Relaxed surfaces of AgPd7O12 (P2/m)

Miller indices refer to the conventional cell with roughly a = 6.2 Å, b = 3.1 Å, c = 37.7 Å, beta = 108.2°. A slab's termination, or an adsorbate's site, needn't be the most stable one. Unless it was free, the lattice is the bulk crystal's, which may come from another functional.

A (001) slab with OH added as an adsorbate (Ag6HO73Pd42, net moment 3.1 μB), relaxed in r2SCAN with the first 60 atoms held:
122
Lattice="6.1496 0 0 0 6.238 0 0 0 48.7863" pbc="T T F"
O 0 0.932 5.989
O 3.075 0.932 5.989
O 1.537 3.627 6.337
O 4.612 3.627 6.337
Pd 1.537 1.627 7.03
Pd 4.612 1.627 7.03
Pd 0 4.734 7.061
Pd 3.075 4.734 7.061
O 1.537 5.924 7.838
O 4.612 5.924 7.838
O 0 2.353 8.082
O 3.075 2.353 8.082
O 0 4.479 9.534
O 3.075 4.479 9.534
Pd 0 2.575 10.019
Pd 3.075 2.575 10.019
Pd 1.537 5.684 9.968
Pd 4.612 5.684 9.968
O 0 0.655 10.426
O 3.075 0.655 10.426
O 0 2.807 11.973
O 3.075 2.807 11.973
O 1.537 5.395 11.958
O 4.612 5.395 11.958
Ag 0 0.517 12.962
Ag 3.075 0.517 12.962
Pd 1.537 3.639 12.963
Pd 4.612 3.639 12.963
O 1.537 1.877 13.957
O 4.612 1.877 13.957
O 0 4.473 13.955
O 3.075 4.473 13.955
O 0 0.376 15.51
O 3.075 0.376 15.51
Pd 1.537 1.591 15.943
Pd 4.612 1.591 15.943
Pd 0 4.693 15.915
Pd 3.075 4.693 15.915
O 0 2.792 16.365
O 3.075 2.792 16.365
O 0 4.886 17.856
O 3.075 4.886 17.856
O 1.537 1.351 18.07
O 4.612 1.351 18.07
Pd 0 2.51 18.887
Pd 3.075 2.51 18.887
Pd 1.537 5.629 18.888
Pd 4.612 5.629 18.888
O 1.537 3.662 19.707
O 4.612 3.662 19.707
O 0 0.134 19.921
O 3.075 0.134 19.921
O 0 2.247 21.426
O 3.075 2.247 21.426
Pd 0 0.335 21.863
Pd 3.075 0.335 21.863
Pd 1.537 3.454 21.863
Pd 4.612 3.454 21.863
O 0 4.661 22.299
O 3.075 4.661 22.299
O 0 0.535 23.804
O 3.075 0.535 23.804
O 1.537 3.244 24.017
O 4.612 3.244 24.017
Pd 1.537 1.279 24.838
Pd 4.612 1.279 24.838
Pd 0 4.396 24.838
Pd 3.075 4.396 24.838
O 1.537 5.555 25.656
O 4.612 5.555 25.656
O 0 2.021 25.87
O 3.075 2.021 25.87
O 0 4.114 27.36
O 3.075 4.114 27.36
Pd 0 2.213 27.811
Pd 3.075 2.213 27.811
Pd 1.537 5.315 27.78
Pd 4.612 5.315 27.78
O 0 0.291 28.214
O 3.075 0.291 28.214
O 0 2.43 29.772
O 3.075 2.43 29.772
O 1.537 5.027 29.763
O 4.612 5.027 29.763
Ag 0 0.153 30.76
Ag 3.074 0.153 30.76
Pd 1.537 3.268 30.763
Pd 4.612 3.268 30.762
O 3.076 4.103 31.748
O 6.149 4.103 31.748
O 1.537 1.516 31.776
O 4.612 1.516 31.773
O 0.001 0.019 33.296
O 3.074 0.019 33.296
Pd 0.007 4.337 33.702
Pd 3.068 4.337 33.702
Pd 1.537 1.223 33.763
Pd 4.612 1.223 33.76
O 0.001 2.433 34.194
O 3.074 2.433 34.194
O 0.011 4.591 35.618
O 3.064 4.591 35.618
O 1.537 0.968 35.922
O 4.612 0.967 35.905
Pd 0 2.17 36.66
Pd 3.075 2.17 36.66
Pd 1.537 5.259 36.697
Pd 4.612 5.254 36.673
O 1.537 3.315 37.383
O 4.612 3.316 37.361
O 3.11 5.881 37.786
O 6.114 5.881 37.786
O 0.007 1.978 39.267
O 3.068 1.978 39.267
Pd 1.537 3.138 39.814
Pd 4.612 3.128 39.823
Ag 0.085 6.209 39.844
Ag 2.99 6.209 39.844
O 0.003 4.239 40.455
O 3.072 4.239 40.455
O 1.537 0.441 41.397
H 1.537 5.934 42.013

A (001) slab with OH added as an adsorbate (Ag6HO73Pd42, net moment 2.3 μB), relaxed in r2SCAN with the first 60 atoms held:
122
Lattice="6.1496 0 0 0 6.238 0 0 0 48.7863" pbc="T T F"
O 0 0.932 5.989
O 3.075 0.932 5.989
O 1.537 3.627 6.337
O 4.612 3.627 6.337
Pd 1.537 1.627 7.03
Pd 4.612 1.627 7.03
Pd 0 4.734 7.061
Pd 3.075 4.734 7.061
O 1.537 5.924 7.838
O 4.612 5.924 7.838
O 0 2.353 8.082
O 3.075 2.353 8.082
O 0 4.479 9.534
O 3.075 4.479 9.534
Pd 0 2.575 10.019
Pd 3.075 2.575 10.019
Pd 1.537 5.684 9.968
Pd 4.612 5.684 9.968
O 0 0.655 10.426
O 3.075 0.655 10.426
O 0 2.807 11.973
O 3.075 2.807 11.973
O 1.537 5.395 11.958
O 4.612 5.395 11.958
Ag 0 0.517 12.962
Ag 3.075 0.517 12.962
Pd 1.537 3.639 12.963
Pd 4.612 3.639 12.963
O 1.537 1.877 13.957
O 4.612 1.877 13.957
O 0 4.473 13.955
O 3.075 4.473 13.955
O 0 0.376 15.51
O 3.075 0.376 15.51
Pd 1.537 1.591 15.943
Pd 4.612 1.591 15.943
Pd 0 4.693 15.915
Pd 3.075 4.693 15.915
O 0 2.792 16.365
O 3.075 2.792 16.365
O 0 4.886 17.856
O 3.075 4.886 17.856
O 1.537 1.351 18.07
O 4.612 1.351 18.07
Pd 0 2.51 18.887
Pd 3.075 2.51 18.887
Pd 1.537 5.629 18.888
Pd 4.612 5.629 18.888
O 1.537 3.662 19.707
O 4.612 3.662 19.707
O 0 0.134 19.921
O 3.075 0.134 19.921
O 0 2.247 21.426
O 3.075 2.247 21.426
Pd 0 0.335 21.863
Pd 3.075 0.335 21.863
Pd 1.537 3.454 21.863
Pd 4.612 3.454 21.863
O 0 4.661 22.299
O 3.075 4.661 22.299
O 0 0.538 23.803
O 3.075 0.538 23.803
O 1.537 3.248 24.016
O 4.612 3.248 24.016
Pd 1.537 1.284 24.836
Pd 4.612 1.284 24.836
Pd 0 4.401 24.836
Pd 3.075 4.401 24.836
O 1.537 5.562 25.652
O 4.612 5.562 25.652
O 0 2.028 25.867
O 3.075 2.028 25.867
O 0 4.124 27.356
O 3.075 4.124 27.356
Pd 0 2.223 27.807
Pd 3.075 2.223 27.807
Pd 1.537 5.326 27.776
Pd 4.612 5.326 27.776
O 0 0.302 28.21
O 3.075 0.302 28.21
O 0 2.444 29.768
O 3.075 2.443 29.768
O 1.537 5.041 29.759
O 4.612 5.041 29.759
Ag 0 0.169 30.756
Ag 3.075 0.17 30.755
Pd 1.537 3.283 30.757
Pd 4.613 3.283 30.757
O 0 4.119 31.741
O 3.075 4.12 31.741
O 1.535 1.533 31.772
O 4.615 1.533 31.772
O 0 0.039 33.291
O 3.075 0.041 33.287
Pd 0 4.355 33.695
Pd 3.075 4.36 33.693
Pd 1.537 1.243 33.759
Pd 4.612 1.243 33.759
O 0 2.453 34.205
O 3.075 2.456 34.19
O 0 4.619 35.603
O 3.075 4.611 35.609
O 1.544 0.992 35.907
O 4.606 0.992 35.907
Pd 0 2.203 36.653
Pd 3.075 2.196 36.65
Pd 1.547 5.284 36.67
Pd 4.603 5.284 36.67
O 1.543 3.347 37.364
O 4.607 3.347 37.364
O 0 5.928 37.756
O 3.075 5.864 37.786
O 0 2.04 39.142
O 3.075 2.021 39.285
Ag 0 0.059 39.727
Pd 1.546 3.207 39.759
Pd 4.604 3.207 39.759
Ag 3.075 0.044 39.934
O 0 4.348 40.327
O 3.075 4.278 40.446
O 0 0.66 41.595
H 0 6.086 42.121

A (001) slab with O2H added as an adsorbate (Ag6HO74Pd42, net moment 3.2 μB), relaxed in r2SCAN with the first 60 atoms held:
123
Lattice="6.1496 0 0 0 6.238 0 0 0 48.7863" pbc="T T F"
O 0 0.932 5.989
O 3.075 0.932 5.989
O 1.537 3.627 6.337
O 4.612 3.627 6.337
Pd 1.537 1.627 7.03
Pd 4.612 1.627 7.03
Pd 0 4.734 7.061
Pd 3.075 4.734 7.061
O 1.537 5.924 7.838
O 4.612 5.924 7.838
O 0 2.353 8.082
O 3.075 2.353 8.082
O 0 4.479 9.534
O 3.075 4.479 9.534
Pd 0 2.575 10.019
Pd 3.075 2.575 10.019
Pd 1.537 5.684 9.968
Pd 4.612 5.684 9.968
O 0 0.655 10.426
O 3.075 0.655 10.426
O 0 2.807 11.973
O 3.075 2.807 11.973
O 1.537 5.395 11.958
O 4.612 5.395 11.958
Ag 0 0.517 12.962
Ag 3.075 0.517 12.962
Pd 1.537 3.639 12.963
Pd 4.612 3.639 12.963
O 1.537 1.877 13.957
O 4.612 1.877 13.957
O 0 4.473 13.955
O 3.075 4.473 13.955
O 0 0.376 15.51
O 3.075 0.376 15.51
Pd 1.537 1.591 15.943
Pd 4.612 1.591 15.943
Pd 0 4.693 15.915
Pd 3.075 4.693 15.915
O 0 2.792 16.365
O 3.075 2.792 16.365
O 0 4.886 17.856
O 3.075 4.886 17.856
O 1.537 1.351 18.07
O 4.612 1.351 18.07
Pd 0 2.51 18.887
Pd 3.075 2.51 18.887
Pd 1.537 5.629 18.888
Pd 4.612 5.629 18.888
O 1.537 3.662 19.707
O 4.612 3.662 19.707
O 0 0.134 19.921
O 3.075 0.134 19.921
O 0 2.247 21.426
O 3.075 2.247 21.426
Pd 0 0.335 21.863
Pd 3.075 0.335 21.863
Pd 1.537 3.454 21.863
Pd 4.612 3.454 21.863
O 0 4.661 22.299
O 3.075 4.661 22.299
O 0.004 0.536 23.804
O 3.079 0.536 23.804
O 1.541 3.245 24.017
O 4.616 3.245 24.017
Pd 1.542 1.28 24.838
Pd 4.616 1.28 24.838
Pd 0.005 4.397 24.838
Pd 3.079 4.397 24.838
O 1.543 5.556 25.656
O 4.618 5.556 25.656
O 0.004 2.022 25.87
O 3.079 2.022 25.87
O 0.01 4.115 27.36
O 3.085 4.115 27.36
Pd 0.01 2.214 27.811
Pd 3.085 2.214 27.811
Pd 1.547 5.317 27.781
Pd 4.622 5.317 27.781
O 0.01 0.293 28.215
O 3.085 0.293 28.215
O 0.015 2.432 29.772
O 3.089 2.432 29.772
O 1.551 5.029 29.765
O 4.625 5.029 29.764
Ag 0.015 0.154 30.762
Ag 3.089 0.155 30.762
Pd 1.552 3.269 30.763
Pd 4.627 3.269 30.762
O 0.014 4.104 31.748
O 3.091 4.104 31.748
O 1.553 1.517 31.776
O 4.628 1.516 31.773
O 0.019 0.019 33.299
O 3.092 0.02 33.299
Pd 0.024 4.337 33.702
Pd 3.087 4.337 33.701
Pd 1.555 1.224 33.764
Pd 4.63 1.225 33.761
O 0.019 2.434 34.193
O 3.092 2.434 34.192
O 0.03 4.589 35.618
O 3.085 4.59 35.618
O 1.557 0.97 35.923
O 4.63 0.97 35.907
Pd 0.018 2.173 36.664
Pd 3.095 2.17 36.664
Pd 1.559 5.256 36.697
Pd 4.63 5.254 36.673
O 1.559 3.311 37.379
O 4.63 3.314 37.361
O 3.124 5.88 37.79
O 6.141 5.893 37.773
O 0.018 1.995 39.317
O 3.087 1.957 39.348
Ag 0.067 6.228 39.834
Pd 1.561 3.128 39.874
Pd 4.627 3.115 39.914
Ag 3.018 6.185 39.889
O 3.092 4.233 40.514
O 0.034 4.272 40.526
O 1.524 0.314 41.505
H 0.902 4.85 41.974
O 1.399 5.564 42.457

A (001) slab with O2H added as an adsorbate (Ag6HO74Pd42, net moment 3.4 μB), relaxed in r2SCAN with the first 60 atoms held:
123
Lattice="6.1496 0 0 0 6.238 0 0 0 48.7863" pbc="T T F"
O 0 0.932 5.989
O 3.075 0.932 5.989
O 1.537 3.627 6.337
O 4.612 3.627 6.337
Pd 1.537 1.627 7.03
Pd 4.612 1.627 7.03
Pd 0 4.734 7.061
Pd 3.075 4.734 7.061
O 1.537 5.924 7.838
O 4.612 5.924 7.838
O 0 2.353 8.082
O 3.075 2.353 8.082
O 0 4.479 9.534
O 3.075 4.479 9.534
Pd 0 2.575 10.019
Pd 3.075 2.575 10.019
Pd 1.537 5.684 9.968
Pd 4.612 5.684 9.968
O 0 0.655 10.426
O 3.075 0.655 10.426
O 0 2.807 11.973
O 3.075 2.807 11.973
O 1.537 5.395 11.958
O 4.612 5.395 11.958
Ag 0 0.517 12.962
Ag 3.075 0.517 12.962
Pd 1.537 3.639 12.963
Pd 4.612 3.639 12.963
O 1.537 1.877 13.957
O 4.612 1.877 13.957
O 0 4.473 13.955
O 3.075 4.473 13.955
O 0 0.376 15.51
O 3.075 0.376 15.51
Pd 1.537 1.591 15.943
Pd 4.612 1.591 15.943
Pd 0 4.693 15.915
Pd 3.075 4.693 15.915
O 0 2.792 16.365
O 3.075 2.792 16.365
O 0 4.886 17.856
O 3.075 4.886 17.856
O 1.537 1.351 18.07
O 4.612 1.351 18.07
Pd 0 2.51 18.887
Pd 3.075 2.51 18.887
Pd 1.537 5.629 18.888
Pd 4.612 5.629 18.888
O 1.537 3.662 19.707
O 4.612 3.662 19.707
O 0 0.134 19.921
O 3.075 0.134 19.921
O 0 2.247 21.426
O 3.075 2.247 21.426
Pd 0 0.335 21.863
Pd 3.075 0.335 21.863
Pd 1.537 3.454 21.863
Pd 4.612 3.454 21.863
O 0 4.661 22.299
O 3.075 4.661 22.299
O 0.001 0.535 23.804
O 3.075 0.535 23.804
O 1.538 3.244 24.018
O 4.613 3.244 24.018
Pd 1.538 1.279 24.838
Pd 4.613 1.279 24.838
Pd 0.001 4.396 24.839
Pd 3.075 4.396 24.839
O 1.538 5.555 25.656
O 4.613 5.555 25.656
O 0.001 2.021 25.87
O 3.075 2.021 25.87
O 0.001 4.113 27.362
O 3.076 4.113 27.362
Pd 0.002 2.212 27.811
Pd 3.076 2.212 27.811
Pd 1.539 5.314 27.782
Pd 4.613 5.314 27.782
O 0.001 0.29 28.215
O 3.076 0.29 28.215
O 0.003 2.428 29.772
O 3.076 2.428 29.772
O 1.539 5.027 29.765
O 4.614 5.027 29.765
Ag 0.003 0.151 30.765
Ag 3.076 0.151 30.765
Pd 1.54 3.265 30.763
Pd 4.614 3.265 30.761
O 0.001 4.1 31.746
O 3.078 4.1 31.747
O 1.54 1.513 31.778
O 4.615 1.512 31.773
O 0.003 0.017 33.303
O 3.077 0.017 33.303
Pd 0.006 4.331 33.701
Pd 3.074 4.332 33.701
Pd 1.54 1.223 33.768
Pd 4.615 1.224 33.764
O 0.003 2.431 34.199
O 3.077 2.431 34.202
O 0.015 4.582 35.613
O 3.067 4.579 35.615
O 1.543 0.981 35.934
O 4.615 0.981 35.905
Pd 0.002 2.177 36.696
Pd 3.083 2.176 36.701
Pd 1.543 5.278 36.679
Pd 4.615 5.26 36.659
O 4.619 3.322 37.365
O 1.54 3.374 37.473
O 6.145 5.888 37.745
O 3.087 5.873 37.756
O 0.004 1.956 39.223
O 3.106 1.966 39.205
Pd 1.55 3.112 39.742
Pd 4.629 3.128 39.8
Ag 0.012 6.216 39.887
Ag 3.095 6.236 39.909
O 0.01 4.235 40.404
O 3.097 4.238 40.435
O 1.65 2.205 41.506
H 2.563 3.498 42.466
O 1.684 3.085 42.569

A (001) slab with O2H added as an adsorbate (Ag6HO74Pd42, net moment 2.3 μB), relaxed in r2SCAN with the first 60 atoms held:
123
Lattice="6.1496 0 0 0 6.238 0 0 0 48.7863" pbc="T T F"
O 0 0.932 5.989
O 3.075 0.932 5.989
O 1.537 3.627 6.337
O 4.612 3.627 6.337
Pd 1.537 1.627 7.03
Pd 4.612 1.627 7.03
Pd 0 4.734 7.061
Pd 3.075 4.734 7.061
O 1.537 5.924 7.838
O 4.612 5.924 7.838
O 0 2.353 8.082
O 3.075 2.353 8.082
O 0 4.479 9.534
O 3.075 4.479 9.534
Pd 0 2.575 10.019
Pd 3.075 2.575 10.019
Pd 1.537 5.684 9.968
Pd 4.612 5.684 9.968
O 0 0.655 10.426
O 3.075 0.655 10.426
O 0 2.807 11.973
O 3.075 2.807 11.973
O 1.537 5.395 11.958
O 4.612 5.395 11.958
Ag 0 0.517 12.962
Ag 3.075 0.517 12.962
Pd 1.537 3.639 12.963
Pd 4.612 3.639 12.963
O 1.537 1.877 13.957
O 4.612 1.877 13.957
O 0 4.473 13.955
O 3.075 4.473 13.955
O 0 0.376 15.51
O 3.075 0.376 15.51
Pd 1.537 1.591 15.943
Pd 4.612 1.591 15.943
Pd 0 4.693 15.915
Pd 3.075 4.693 15.915
O 0 2.792 16.365
O 3.075 2.792 16.365
O 0 4.886 17.856
O 3.075 4.886 17.856
O 1.537 1.351 18.07
O 4.612 1.351 18.07
Pd 0 2.51 18.887
Pd 3.075 2.51 18.887
Pd 1.537 5.629 18.888
Pd 4.612 5.629 18.888
O 1.537 3.662 19.707
O 4.612 3.662 19.707
O 0 0.134 19.921
O 3.075 0.134 19.921
O 0 2.247 21.426
O 3.075 2.247 21.426
Pd 0 0.335 21.863
Pd 3.075 0.335 21.863
Pd 1.537 3.454 21.863
Pd 4.612 3.454 21.863
O 0 4.661 22.299
O 3.075 4.661 22.299
O 3.074 0.538 23.804
O 6.149 0.539 23.804
O 1.537 3.249 24.016
O 4.611 3.249 24.016
Pd 1.536 1.285 24.836
Pd 4.611 1.285 24.836
Pd 3.074 4.402 24.837
Pd 6.149 4.402 24.837
O 1.536 5.563 25.653
O 4.611 5.563 25.653
O 3.074 2.029 25.867
O 6.149 2.029 25.867
O 3.072 4.125 27.357
O 6.147 4.125 27.357
Pd 3.072 2.224 27.808
Pd 6.147 2.224 27.808
Pd 1.535 5.327 27.777
Pd 4.61 5.327 27.777
O 3.072 0.303 28.211
O 6.147 0.303 28.212
O 3.071 2.445 29.769
O 6.145 2.445 29.769
O 1.534 5.043 29.76
O 4.608 5.043 29.76
Ag 3.071 0.171 30.758
Ag 6.145 0.173 30.756
Pd 1.534 3.285 30.758
Pd 4.608 3.285 30.758
O 3.07 4.121 31.742
O 6.146 4.123 31.741
O 1.535 1.537 31.773
O 4.605 1.537 31.775
O 3.07 0.042 33.293
O 6.144 0.046 33.286
Pd 3.072 4.359 33.697
Pd 6.141 4.364 33.693
Pd 1.532 1.247 33.76
Pd 4.607 1.248 33.762
O 3.069 2.456 34.211
O 6.144 2.46 34.195
O 3.075 4.625 35.604
O 6.136 4.621 35.606
O 1.528 0.995 35.902
O 4.613 1 35.921
Pd 0.002 2.201 36.656
Pd 3.074 2.209 36.66
Pd 1.523 5.287 36.662
Pd 4.613 5.298 36.676
O 1.533 3.352 37.342
O 4.622 3.367 37.397
O 3.055 5.91 37.771
O 6.149 5.869 37.78
O 3.104 2.048 39.122
O 0.037 2.022 39.256
Pd 4.65 3.214 39.719
Ag 3.141 0.082 39.765
Pd 1.563 3.208 39.756
Ag 0.046 0.044 39.923
O 3.109 4.337 40.346
O 0.036 4.278 40.44
O 3.433 0.564 41.715
O 3.937 1.853 41.897
H 3.144 2.398 42.052
